Relaxed structures: Pnma SrCaGe(100) on Fm-3m SrTe(100)

1 cell of SrCaGe(100) on 2 of SrTe(100), with [010] along [011]; the film is strained by +3.6% and −4.1% in the plane and +0.3% along its normal. The learned potential PET-MAD placed the film on the substrate, for up to three pairs of terminations. DFT then relaxed up to 6 Å on each side of the interface, with the rest of the substrate held and the rest of the film rigid, and the same atoms of each slab alone.

The interface (12 Ca, 12 Ge, 24 Sr and 12 Te atoms), relaxed in r2SCAN+rVV10:
60
Lattice="4.723 0 0 0 9.446 0 0 0 56" pbc="T T F"
Te 0.004 0.004 6.616
Te 0.004 4.727 6.616
Sr 2.368 2.364 6.742
Sr 2.368 7.087 6.742
Sr 0.007 0.005 9.958
Te 2.365 2.365 10.001
Sr 0.007 4.728 9.958
Te 2.365 7.089 10.001
Te 0 0 13.308
Sr 2.361 2.361 13.308
Te 0 4.723 13.308
Sr 2.361 7.085 13.308
Sr 0 0 16.647
Te 2.361 2.361 16.647
Sr 0 4.723 16.647
Te 2.361 7.085 16.647
Sr 2.362 7.096 19.91
Te 0.001 0.014 20.043
Sr 2.362 2.36 19.987
Te 0.001 4.72 19.995
Te 2.363 7.11 23.128
Te 2.363 2.366 23.338
Sr 0.002 4.704 23.361
Sr 0.002 0.017 23.493
Sr 2.365 6.606 26.22
Ca 2.365 2.77 26.476
Ge 0.003 4.728 27.226
Ge 2.365 0.033 27.759
Ca 0.004 7.885 28.445
Sr 0.004 2.03 29.283
Sr 2.365 5.319 29.78
Ca 2.365 9.068 30.793
Ge 0.004 7.304 31.493
Ge 2.365 2.58 31.734
Ca 0.002 4.293 32.442
Sr 0.004 0.616 33.463
Sr 2.368 6.667 33.819
Ca 2.366 2.987 34.84
Ge 0.004 4.7 35.544
Ge 2.366 9.425 35.791
Ca 0.007 7.712 36.499
Sr 0.005 1.942 37.521
Sr 2.364 5.337 37.874
Ca 2.365 9.017 38.897
Ge 0.004 7.304 39.606
Ge 2.365 2.58 39.847
Ca 0.002 4.293 40.555
Sr 0.004 0.616 41.576
Sr 2.368 6.667 41.932
Ca 2.366 2.987 42.953
Ge 0.004 4.7 43.657
Ge 2.366 9.425 43.905
Ca 0.008 7.689 44.556
Sr 0.004 1.914 45.625
Sr 2.366 5.299 46.014
Ca 2.369 8.848 46.968
Ge 0.008 7.231 47.586
Ge 2.361 2.491 48.133
Ca 4.72 4.462 48.768
Sr 0.001 0.652 49.391

The strained slab of Pnma SrCaGe(100) alone (12 Ca, 12 Ge and 12 Sr atoms), relaxed in r2SCAN+rVV10:
36
Lattice="4.723 0 0 0 9.446 0 0 0 38.4" pbc="T T F"
Sr 2.365 6.632 7.495
Ca 2.364 2.816 8.079
Ge 0.003 4.803 8.78
Ge 2.365 0.056 9.299
Ca 0.004 7.893 9.902
Sr 0.004 2.014 10.841
Sr 2.365 5.381 11.272
Ca 2.366 9.069 12.306
Ge 0.005 7.317 12.996
Ge 2.366 2.593 13.237
Ca 0.003 4.306 13.944
Sr 0.004 0.629 14.966
Sr 2.369 6.68 15.322
Ca 2.367 3 16.343
Ge 0.004 4.714 17.047
Ge 2.367 9.438 17.294
Ca 0.008 7.725 18.002
Sr 0.006 1.956 19.024
Sr 2.365 5.35 19.377
Ca 2.366 9.03 20.4
Ge 0.005 7.317 21.109
Ge 2.366 2.593 21.35
Ca 0.003 4.306 22.058
Sr 0.004 0.629 23.079
Sr 2.369 6.68 23.435
Ca 2.367 3 24.456
Ge 0.004 4.714 25.16
Ge 2.367 9.438 25.407
Ca 0.008 7.702 26.059
Sr 0.005 1.927 27.128
Sr 2.366 5.312 27.517
Ca 2.369 8.862 28.471
Ge 0.009 7.244 29.088
Ge 2.362 2.504 29.636
Ca 4.72 4.476 30.271
Sr 0.001 0.665 30.894
